Relaxed structures from a DFT study of these cases:
- an O vacancy with added H near the interface of amorphous HfO2 on amorphous InGa3Zn2O8
- an O vacancy near the interface of amorphous HfO2 on amorphous InGa3Zn2O8

They can include metastable forms and reference structures, such as a clean host or a free molecule. Learned potentials proposed many of the starting structures, and made any amorphous part.

A periodic cell (Ga30HHf40In10O159Zn20, net moment 1 μB), relaxed in r2SCAN:
260
Lattice="11 0 0 0 11 0 0 0 25.96" pbc="T T T"
O 6.29 8.393 0.004
Ga 0.846 4.843 0.21
O 0.613 1.325 0.356
Ga 1.816 9.345 0.543
O 4.51 5.736 0.719
O 4.288 10.983 0.652
O 0.564 8.018 0.784
O 3.456 8.453 0.906
Zn 4.772 1.886 0.976
O 10.26 5.826 0.954
In 9.711 2.438 1.072
O 7.687 9.963 1.324
Zn 7.275 0.852 1.723
O 1.829 5.511 1.681
O 7.177 5.869 1.708
Zn 7.089 7.972 1.787
In 9.785 9.829 1.822
O 1.03 10.357 1.913
Ga 1.397 1.295 2.103
O 3.154 2.025 2.148
O 6.223 2.608 2.132
Zn 5.731 4.565 2.104
Ga 4.513 9.763 2.083
O 0.587 3.044 2.343
Ga 0.504 6.782 2.267
O 9.061 7.796 2.306
O 9.337 0.866 2.456
O 8.89 3.719 2.54
Ga 8.898 5.601 2.517
In 3.466 6.767 2.459
Zn 2.639 3.837 2.674
O 5.24 8.069 2.846
O 5.775 0.045 2.99
O 1.703 7.862 3.156
O 4.244 4.894 3.359
O 3.342 10.164 3.45
Zn 7.575 2.831 3.623
O 10.591 5.799 3.558
Zn 4.06 1.006 3.667
Ga 1.508 9.671 3.719
Ga 0.175 4.069 3.86
O 1.19 0.766 4.03
O 10.333 9.649 3.981
O 8.172 6.068 4.263
In 10.106 0.802 4.488
O 1.908 4.241 4.543
In 9.092 7.948 4.476
Ga 6.765 10.638 4.468
Ga 5.475 7.861 4.696
O 7.126 8.869 4.672
O 8.039 0.978 4.915
O 3.476 6.89 4.855
O 10.251 2.957 4.997
O 6.619 3.565 5.071
Ga 3.468 5.039 5.141
O 3.733 1.947 5.246
Ga 7.243 5.188 5.537
O 1.663 9.363 5.593
O 5.892 6.408 5.712
O 5.95 0.201 6.02
In 1.937 1.247 5.984
Zn 5.103 2.897 6.132
Ga 2.772 8.028 6.098
O 4.592 8.691 6.321
O 9.779 7.921 6.444
O 10.836 0.361 6.549
Zn 0.026 9.368 6.648
Ga 7.526 1.116 6.758
Ga 10.476 3.395 6.761
O 4.047 4.486 6.818
Ga 4.787 10.361 7.121
O 8.01 5.174 7.24
O 10.617 5.158 7.162
O 1.103 2.67 7.3
O 3.103 0.066 7.406
Zn 5.711 7.261 7.389
O 9.083 2.361 7.533
O 6.359 2.316 7.551
Ga 9.202 6.58 7.559
O 2.051 7.392 7.674
O 8.379 10.814 7.863
Ga 9.997 0.757 8.222
Zn 1.053 5.753 8.166
O 7.464 7.651 8.2
O 0.497 9.77 8.629
In 7.693 3.621 8.681
Ga 4.207 4.663 8.716
O 5.79 10.359 8.674
O 4.562 6.712 8.841
Ga 7.538 9.421 8.835
Ga 2.261 10.327 8.868
Zn 1.831 2.457 8.992
Zn 5.387 1.653 9.089
O 3.818 2.822 9.161
O 10.277 6.771 9.175
O 5.999 4.689 9.392
Ga 2.872 7.368 9.394
O 2.46 5.434 9.56
O 3.497 9.14 9.552
O 10.366 1.308 9.907
Ga 10.841 8.544 9.864
O 2.157 0.668 10.081
In 6.323 6.605 10.111
O 9.099 9.131 10.067
O 6.991 2.351 10.226
O 8.942 4.047 10.486
O 6.55 8.754 10.48
O 1.39 7.802 10.602
Ga 4.927 9.778 10.575
Ga 9.672 5.764 10.651
O 1.483 3.113 10.757
O 5.1 0.658 10.866
H 7.948 10.682 10.879
Zn 0.526 0.255 11.079
Ga 6.992 0.808 11.171
O 8.177 6.616 11.194
In 3.425 2.013 11.266
Ga 2.042 4.827 11.418
In 10.514 2.939 11.506
Ga 8.171 8.453 11.516
O 0.096 5.153 11.602
O 3.756 4.057 11.693
Zn 7.5 3.467 11.846
O 5.277 6.693 11.93
O 0.073 9.57 11.944
O 4.62 9.414 12.348
Ga 1.093 8.003 12.491
Ga 4.922 5.076 12.589
O 10.916 1.292 12.732
O 7.43 1.554 12.766
O 2.14 6.297 12.782
O 2.862 0.951 12.954
O 6.389 4.149 13.177
O 10.522 7.243 13.24
Zn 5.823 8.15 13.192
O 7.762 8.584 13.247
O 1.372 3.658 13.339
Zn 10.268 10.483 13.455
Zn 3.46 10.179 13.581
O 9.654 4.069 13.753
Hf 0.222 5.353 13.787
O 2.07 8.59 14.028
Hf 1.488 1.865 14.087
O 4.268 5.228 14.383
Zn 9.018 7.586 14.493
Hf 7.212 0.918 14.587
Hf 3.152 6.921 14.686
O 8.877 10.777 14.776
O 4.952 7.906 14.918
O 5.523 2.081 14.991
O 0.508 10.841 15.03
Hf 5.67 4.072 15.18
O 1.621 5.668 15.314
O 5.939 10.566 15.383
O 10.065 5.957 15.532
O 3.231 10.492 15.473
O 8.369 2.216 15.562
O 2.891 2.321 15.572
O 0.306 2.254 15.73
O 7.266 5.145 15.692
Hf 9.08 4.179 15.788
O 7.976 7.999 16.056
Hf 1.522 9.475 16.145
Hf 9.934 0.885 16.16
Hf 4.394 0.917 16.265
Hf 6.123 8.809 16.462
O 2.679 7.681 16.584
O 10.951 8.105 16.662
Hf 0.655 6.201 17.036
O 10.897 4.145 17.054
Hf 1.741 2.995 17.163
O 5.347 4.036 17.152
O 10.133 10.392 17.512
O 5.886 1.206 17.647
O 5.456 7.174 17.574
O 8.406 4.269 17.735
Hf 9.116 8.518 17.73
O 9.466 1.814 17.945
Hf 6.819 5.598 17.888
O 4.876 9.716 17.924
O 7.449 9.692 17.912
O 2.125 10.173 17.855
O 3.436 1.908 17.961
O 2.141 4.848 17.984
Hf 3.641 8.072 18.445
O 0.972 1.781 18.557
O 8.222 6.875 18.648
Hf 5.238 2.837 18.858
Hf 10.009 3.646 18.907
O 10.725 5.789 18.89
O 1.63 7.538 18.976
Hf 6.376 10.945 19.244
Hf 10.042 0.408 19.293
Hf 2.627 0.505 19.368
O 6.089 4.738 19.527
O 10.116 8.469 19.534
O 3.809 6.448 19.679
O 6.888 2.082 19.819
Hf 1.748 5.634 19.907
O 4.59 0.93 20.02
O 3.204 9.426 20.088
O 8.322 10.804 20.131
O 0.76 10.788 20.197
O 0.696 3.914 20.302
O 8.825 4.542 20.266
Hf 9.449 6.518 20.437
O 9.824 2.085 20.489
O 4.139 3.449 20.461
Hf 0.946 8.773 20.529
O 6.105 9.75 20.952
O 2.317 1.634 21.145
Hf 4.704 5.325 21.226
Hf 7.571 3.28 21.291
O 0.387 6.802 21.257
O 8.023 7.693 21.297
Hf 0.515 2.331 21.551
O 2.615 5.587 21.743
Hf 8.081 9.629 21.822
Hf 4.334 9.046 21.875
O 10.243 9.484 21.927
Hf 4.17 2.019 22.031
O 6.609 4.905 22.037
O 5.27 7.188 22.02
O 2.261 8.433 22.16
O 9.133 5.736 22.449
O 6.189 2.148 22.502
O 4.173 10.966 22.518
O 8.66 2.853 22.946
O 4.209 3.99 22.922
Hf 7.236 6.678 22.947
O 0.441 3.513 23.132
Hf 1.606 6.751 23.09
O 0.404 0.949 23.23
O 7.221 8.696 23.51
O 8.658 10.772 23.492
Hf 10.646 10.158 23.743
Hf 9.61 4.421 23.901
O 0.28 8.195 23.944
O 3.146 1.721 24.024
O 4.279 8.928 24.011
Hf 7.085 2.197 24.4
O 3.095 6.373 24.397
O 0.3 5.794 24.528
O 5.793 5.971 24.465
Hf 3.901 10.863 24.559
O 6.049 0.308 24.661
Hf 1.242 2.198 24.661
O 8.49 6.497 24.72
Hf 4.124 4.491 24.817
O 1.909 10.273 24.936
O 8.018 3.899 25.111
Hf 7.486 9.98 25.163
O 5.407 3 25.391
Hf 10.174 7.363 25.405
Hf 4.638 7.462 25.355
O 10.654 3.498 25.518
O 2.312 3.828 25.482
O 9.595 9.415 25.509
Zn 7.173 5.467 25.817
O 8.185 1.245 25.866

A periodic cell (Ga30HHf40In10O159Zn20, net moment 1 μB), relaxed in r2SCAN:
260
Lattice="11 0 0 0 11 0 0 0 25.96" pbc="T T T"
Ga 0.854 4.842 0.204
O 0.617 1.323 0.362
Ga 1.815 9.342 0.541
O 4.285 10.98 0.65
O 4.511 5.733 0.712
O 0.575 8.004 0.779
O 10.259 5.821 0.95
O 3.457 8.45 0.901
Zn 4.763 1.882 0.982
In 9.716 2.432 1.079
O 7.68 9.959 1.323
Zn 7.27 0.847 1.726
O 1.827 5.501 1.682
O 7.172 5.863 1.706
Zn 7.082 7.965 1.786
In 9.774 9.822 1.828
O 1.018 10.348 1.911
Ga 1.389 1.286 2.116
O 6.216 2.601 2.13
Zn 5.726 4.557 2.102
Ga 4.505 9.762 2.085
O 3.146 2.017 2.157
Ga 0.498 6.769 2.268
O 9.051 7.787 2.307
O 0.577 3.031 2.36
O 9.324 0.859 2.463
O 8.873 3.708 2.535
Ga 8.89 5.589 2.517
In 3.461 6.763 2.453
Zn 2.628 3.83 2.682
O 5.234 8.065 2.844
O 5.762 0.04 2.992
O 1.694 7.852 3.156
O 4.238 4.891 3.355
O 3.328 10.158 3.448
Zn 7.564 2.818 3.628
O 10.58 5.787 3.556
Zn 4.045 0.999 3.683
Ga 1.493 9.662 3.716
Ga 0.165 4.059 3.877
O 1.169 0.75 4.039
O 10.318 9.633 3.982
O 8.16 6.046 4.264
In 10.082 0.786 4.496
O 1.899 4.254 4.545
In 9.074 7.933 4.476
Ga 6.742 10.628 4.476
Ga 5.461 7.853 4.696
O 7.111 8.861 4.68
O 3.47 6.892 4.85
O 8.013 0.964 4.93
O 10.214 2.949 5
O 6.589 3.536 5.073
Ga 3.466 5.04 5.139
O 3.693 1.942 5.257
Ga 7.217 5.161 5.526
O 1.656 9.359 5.59
O 5.884 6.396 5.703
O 5.896 0.197 6.013
In 1.919 1.197 6.007
Ga 2.769 8.029 6.098
Zn 5.066 2.88 6.152
O 4.585 8.674 6.331
O 9.767 7.885 6.442
O 10.811 0.314 6.549
Zn 0.028 9.316 6.649
Ga 7.465 1.093 6.768
Ga 10.437 3.367 6.768
O 4.057 4.506 6.815
Ga 4.761 10.346 7.142
O 7.98 5.128 7.234
O 10.578 5.13 7.189
O 1.054 2.633 7.285
O 3.075 0.033 7.43
Zn 5.683 7.225 7.39
O 6.311 2.304 7.572
O 9.089 2.294 7.572
Ga 9.163 6.555 7.564
O 2.038 7.419 7.681
O 8.316 10.744 7.816
Ga 9.943 0.621 8.208
Zn 0.995 5.809 8.174
O 7.45 7.575 8.188
O 0.433 9.792 8.636
In 7.699 3.597 8.676
Ga 4.191 4.668 8.722
O 5.79 10.269 8.659
Ga 7.486 9.342 8.803
O 4.548 6.667 8.855
Ga 2.221 10.354 8.915
Zn 1.76 2.637 8.989
O 3.74 2.887 9.141
Zn 5.401 1.66 9.174
O 10.249 6.774 9.18
Ga 2.862 7.398 9.405
O 5.988 4.605 9.513
O 2.398 5.473 9.565
O 3.456 9.171 9.611
Ga 10.803 8.565 9.897
O 1.885 0.779 9.982
O 9.048 9.135 10.042
O 9.857 0.993 10.056
O 7.128 2.146 10.118
In 6.291 6.566 10.158
O 8.942 4.015 10.538
O 6.501 8.698 10.46
Ga 9.625 5.746 10.635
O 1.363 7.814 10.611
Ga 4.958 9.892 10.572
O 4.782 0.719 10.692
O 1.244 3.17 10.765
Ga 8.17 0.843 10.883
Zn 0.424 0.358 11.129
In 3.268 2.01 11.212
O 8.158 6.629 11.207
H 7.459 10.533 11.214
Ga 1.935 4.871 11.376
Ga 8.114 8.48 11.496
Zn 7.284 3.365 11.679
O 3.603 4.048 11.71
O 0.05 5.311 11.687
O 5.198 6.681 11.949
O 0.05 9.587 11.911
In 10.411 3.131 11.968
O 4.713 9.502 12.359
Ga 1.121 8.055 12.495
O 8.018 1.651 12.591
Ga 4.816 5.048 12.563
O 10.926 1.289 12.806
O 2.126 6.325 12.819
O 2.797 0.93 12.929
O 6.297 4.082 13.075
Zn 5.816 8.154 13.168
O 7.752 8.585 13.24
O 1.281 3.662 13.389
O 10.587 7.372 13.386
Zn 10.318 10.435 13.487
Zn 3.511 10.219 13.572
O 9.691 4.139 13.781
Hf 0.268 5.477 13.863
O 2.14 8.639 14.012
Hf 1.536 1.867 14.141
Hf 7.321 0.963 14.356
O 4.287 5.248 14.389
Zn 9.01 7.663 14.496
Hf 3.201 6.959 14.687
O 8.884 10.762 14.756
O 5.624 2.078 14.869
O 4.984 7.945 14.919
O 0.516 10.823 15.049
Hf 5.703 4.074 15.134
O 6.055 10.627 15.333
O 1.671 5.712 15.354
O 8.401 2.211 15.476
O 2.971 2.398 15.549
O 3.274 10.562 15.479
O 7.295 5.139 15.642
O 10.091 5.97 15.585
O 0.36 2.206 15.791
Hf 9.111 4.184 15.811
O 7.991 8.008 16.068
Hf 1.575 9.486 16.146
Hf 9.93 0.873 16.157
Hf 4.508 0.959 16.21
Hf 6.154 8.871 16.44
O 2.733 7.718 16.581
O 10.994 8.131 16.685
O 5.38 4.005 17.104
O 10.938 4.146 17.058
Hf 0.685 6.226 17.074
Hf 1.791 3.003 17.177
O 10.114 10.403 17.523
O 5.93 1.224 17.645
O 5.483 7.202 17.559
O 8.422 4.281 17.724
Hf 9.134 8.518 17.74
O 9.49 1.835 17.93
O 3.472 1.898 17.936
Hf 6.827 5.624 17.861
O 4.901 9.745 17.901
O 7.468 9.692 17.929
O 2.13 10.17 17.867
O 2.173 4.851 18.005
Hf 3.678 8.088 18.442
O 1.009 1.805 18.586
O 8.237 6.872 18.648
Hf 5.263 2.849 18.847
Hf 10.038 3.657 18.909
O 10.741 5.789 18.897
O 1.652 7.533 18.964
Hf 6.401 10.958 19.247
Hf 10.061 0.428 19.294
Hf 2.655 0.516 19.357
O 6.077 4.77 19.483
O 10.134 8.461 19.538
O 3.832 6.468 19.684
O 6.91 2.099 19.818
Hf 1.773 5.64 19.92
O 4.616 0.941 20.014
O 3.234 9.432 20.083
O 8.346 10.819 20.138
O 0.775 10.793 20.192
O 0.711 3.927 20.315
O 8.832 4.545 20.253
Hf 9.463 6.514 20.443
O 9.838 2.101 20.491
O 4.16 3.453 20.453
Hf 0.963 8.779 20.522
O 6.126 9.753 20.947
O 2.342 1.634 21.146
Hf 4.728 5.329 21.215
Hf 7.611 3.268 21.302
O 0.406 6.805 21.256
O 8.042 7.692 21.299
Hf 0.539 2.332 21.552
O 2.641 5.593 21.748
Hf 8.101 9.629 21.822
Hf 4.354 9.048 21.873
O 10.263 9.485 21.927
Hf 4.192 2.022 22.027
O 6.632 4.901 22.011
O 5.292 7.189 22.02
O 2.276 8.438 22.152
O 9.148 5.724 22.445
O 6.213 2.145 22.502
O 4.194 10.966 22.516
O 4.231 3.987 22.916
Hf 7.247 6.675 22.945
O 8.685 2.84 22.959
O 0.459 3.509 23.136
Hf 1.618 6.757 23.09
O 0.418 0.948 23.227
O 7.236 8.694 23.505
O 8.672 10.767 23.493
Hf 10.661 10.157 23.746
Hf 9.623 4.418 23.908
O 0.292 8.195 23.945
O 3.156 1.719 24.021
O 4.285 8.926 24.008
Hf 7.093 2.193 24.408
O 3.103 6.37 24.395
O 0.31 5.793 24.524
O 5.801 5.965 24.458
Hf 3.908 10.861 24.557
O 6.056 0.302 24.663
Hf 1.253 2.192 24.665
O 8.5 6.489 24.714
Hf 4.133 4.486 24.813
O 1.91 10.274 24.934
O 8.023 3.898 25.109
Hf 7.493 9.975 25.162
O 5.411 2.994 25.393
Hf 10.181 7.36 25.404
Hf 4.644 7.457 25.354
O 10.663 3.494 25.522
O 2.32 3.825 25.479
O 9.602 9.41 25.513
Zn 7.179 5.466 25.815
O 8.193 1.24 25.869
O 6.3 8.383 25.954

A periodic cell (Ga30HHf40In10O159Zn20, charge +3), relaxed in r2SCAN:
260
Lattice="11 0 0 0 11 0 0 0 25.96" pbc="T T T"
Ga 0.845 4.859 0.209
O 0.601 1.342 0.358
Ga 1.817 9.354 0.531
O 4.297 0.004 0.67
O 4.506 5.758 0.73
O 0.566 8.029 0.809
O 3.464 8.477 0.922
Zn 4.753 1.909 0.968
O 10.258 5.831 0.973
In 9.686 2.469 1.076
O 7.658 9.979 1.337
Zn 7.26 0.872 1.744
O 1.827 5.526 1.694
O 7.178 5.877 1.694
Zn 7.069 7.98 1.768
In 9.767 9.845 1.799
O 1.031 10.371 1.908
Zn 5.703 4.591 2.016
Ga 1.392 1.315 2.082
Ga 4.524 9.793 2.107
O 3.144 2.051 2.167
O 6.181 2.637 2.175
Ga 0.503 6.789 2.284
O 9.038 7.802 2.285
O 9.318 0.877 2.443
O 0.575 3.064 2.36
In 3.482 6.797 2.431
Ga 8.88 5.609 2.515
O 8.873 3.726 2.594
Zn 2.604 3.868 2.642
O 5.267 8.091 2.873
O 5.782 0.081 3.036
O 1.713 7.855 3.193
O 4.248 4.882 3.338
O 3.351 10.216 3.47
O 10.562 5.821 3.582
Zn 4.086 1.078 3.666
Zn 7.461 2.968 3.655
Ga 1.521 9.688 3.671
Ga 0.155 4.09 3.867
O 1.161 0.788 4.011
O 10.301 9.662 3.973
O 8.104 6.085 4.271
In 10.065 0.829 4.434
In 9.042 7.966 4.418
Ga 6.753 10.665 4.516
O 1.893 4.293 4.571
Ga 5.524 7.82 4.723
O 7.117 8.9 4.749
O 3.593 6.923 4.811
O 8.028 0.993 4.969
O 10.266 2.962 5.024
Ga 3.503 5.057 5.067
O 6.616 3.629 5.223
O 3.751 1.988 5.297
O 1.674 9.391 5.544
Ga 7.318 5.248 5.673
In 1.91 1.252 5.909
O 5.939 6.439 5.881
Ga 2.8 8.07 6
O 5.941 0.267 6.069
Zn 5.07 2.952 6.237
O 9.817 7.853 6.342
O 4.582 8.75 6.324
O 10.758 0.3 6.467
Zn 0.001 9.336 6.484
Ga 7.522 1.196 6.786
Ga 10.482 3.329 6.792
O 3.735 4.633 6.913
Ga 4.651 10.461 7.031
O 0.012 5.049 7.158
O 2.959 0.064 7.345
O 1.065 2.521 7.335
O 8.298 5.164 7.28
Ga 9.725 6.372 7.365
Zn 1.866 5.306 7.498
O 2.153 7.315 7.548
Zn 5.499 7.325 7.488
O 9.124 2.265 7.56
O 6.373 2.394 7.643
O 8.28 10.797 7.958
Ga 10.028 0.599 8.153
O 7.07 7.888 8.506
O 0.369 9.812 8.546
O 5.501 10.575 8.684
In 7.795 3.536 8.815
Ga 2.162 10.328 8.831
Ga 7.147 9.65 8.855
Zn 1.917 2.53 8.969
Ga 4.295 4.698 8.967
O 4.568 6.677 9.044
O 3.886 2.86 9.136
O 10.14 7.011 9.071
Zn 5.444 1.573 9.157
Ga 2.777 7.361 9.344
O 6.141 4.653 9.52
O 2.45 5.428 9.503
O 3.416 9.178 9.562
Ga 10.729 8.643 9.834
O 2.128 0.726 9.98
O 10.208 0.916 9.985
O 7.482 1.729 10.122
O 9.365 4.011 10.084
In 6.51 6.658 10.158
Ga 9.805 5.752 10.38
O 1.299 7.889 10.529
O 1.387 3.125 10.733
O 6.535 9.419 10.697
Ga 4.684 10.066 10.688
O 9.197 9.382 10.755
Ga 8.681 0.458 10.883
O 4.949 0.935 11.006
O 8.371 6.592 11.142
Zn 0.775 0.416 11.302
In 3.274 2.134 11.31
Ga 2 4.904 11.318
O 3.722 4.179 11.546
O 0.151 5.319 11.537
H 6.905 9.873 11.476
Zn 6.486 2.109 11.747
In 10.451 3.202 11.759
O 5.484 6.626 11.941
Ga 8.919 8.043 12.156
O 0.45 9.768 12.205
O 7.62 0.479 12.436
Ga 1.226 8.086 12.447
O 4.462 9.402 12.377
Ga 5.047 4.97 12.48
O 10.687 1.355 12.714
O 2.177 6.376 12.756
O 2.556 0.907 12.857
O 6.197 3.576 12.867
O 10.491 7.405 12.992
Zn 5.75 8.136 13.187
O 1.334 3.722 13.282
O 7.701 8.152 13.479
O 9.747 4.161 13.585
Zn 3.3 10.2 13.613
Zn 10.378 10.442 13.604
Hf 0.253 5.526 13.724
Hf 1.367 1.945 14.124
O 2.07 8.527 14.138
O 4.464 5.183 14.29
Hf 7.229 0.653 14.425
Hf 3.211 6.855 14.712
O 5.53 1.897 14.846
Zn 8.325 6.796 14.768
O 4.952 7.878 14.95
O 8.895 10.599 14.851
Hf 5.844 3.916 15.028
O 7.482 4.992 15.128
O 0.558 10.981 15.15
O 8.289 2.11 15.346
O 1.635 5.646 15.289
O 10.077 5.918 15.42
O 5.991 10.467 15.383
O 2.771 2.287 15.546
O 3.251 10.472 15.506
O 10.984 2.432 15.562
Hf 9.293 3.972 15.693
Hf 9.864 0.856 16.169
Hf 1.519 9.454 16.176
Hf 4.433 0.899 16.252
O 7.747 7.58 16.42
O 2.632 7.632 16.608
Hf 6.064 8.767 16.567
O 10.913 8.102 16.682
O 5.552 4.012 16.989
O 10.975 4.189 17.072
Hf 0.705 6.242 17.056
Hf 1.767 3.052 17.189
O 8.438 4.412 17.499
O 10.106 10.397 17.543
O 5.902 1.209 17.622
O 5.321 7.166 17.635
Hf 9.108 8.489 17.796
O 9.419 1.885 17.886
O 3.472 1.962 17.926
Hf 6.848 5.723 17.876
O 7.459 9.706 17.875
O 2.153 10.114 17.879
O 2.193 4.883 18.009
O 4.865 9.741 17.957
O 0.968 1.747 18.439
Hf 3.574 8.105 18.49
Hf 5.28 2.895 18.797
O 8.166 6.911 18.831
Hf 9.969 3.716 18.875
O 10.691 5.833 18.867
O 1.58 7.559 18.986
Hf 10.023 0.462 19.282
Hf 6.373 10.969 19.25
Hf 2.638 0.519 19.356
O 6.011 4.849 19.421
O 10.089 8.484 19.563
O 6.89 2.14 19.794
O 3.744 6.515 19.751
Hf 1.723 5.667 19.942
O 4.599 0.944 19.997
O 3.174 9.475 20.12
O 8.319 10.834 20.131
O 0.663 3.92 20.234
O 8.734 4.567 20.166
O 0.738 10.837 20.176
O 4.194 3.46 20.432
O 9.806 2.144 20.461
Hf 9.431 6.516 20.475
Hf 0.914 8.817 20.567
O 6.108 9.763 20.95
O 2.316 1.683 21.098
Hf 4.693 5.341 21.209
Hf 7.597 3.274 21.32
O 0.379 6.816 21.274
O 8.068 7.723 21.372
Hf 0.507 2.352 21.543
O 2.584 5.555 21.766
Hf 8.074 9.66 21.844
Hf 4.33 9.061 21.887
O 10.266 9.519 21.939
Hf 4.184 2.034 22.003
O 6.604 4.915 21.983
O 5.271 7.198 22.035
O 2.255 8.437 22.167
O 9.102 5.663 22.417
O 6.201 2.156 22.497
O 4.172 10.987 22.515
O 4.218 3.993 22.905
Hf 7.212 6.688 22.944
O 8.671 2.834 22.973
O 0.444 3.531 23.122
Hf 1.6 6.76 23.1
O 0.412 0.968 23.215
O 7.189 8.723 23.517
O 8.664 10.781 23.516
Hf 10.658 10.18 23.762
Hf 9.61 4.427 23.913
O 3.147 1.747 24.02
O 0.278 8.213 23.967
O 4.263 8.952 24.017
Hf 7.082 2.209 24.414
O 3.092 6.378 24.406
O 0.291 5.808 24.538
O 5.784 5.972 24.467
Hf 3.906 10.894 24.558
O 6.044 0.328 24.667
Hf 1.242 2.213 24.656
O 8.503 6.511 24.691
Hf 4.115 4.497 24.792
O 1.904 10.302 24.94
O 8.019 3.911 25.125
Hf 7.473 9.989 25.168
Hf 4.633 7.478 25.343
O 5.405 3.025 25.413
Hf 10.17 7.377 25.421
O 10.656 3.509 25.527
O 2.31 3.841 25.492
O 9.59 9.43 25.536
Zn 7.184 5.496 25.798
O 8.165 1.273 25.898
O 6.289 8.392 25.956
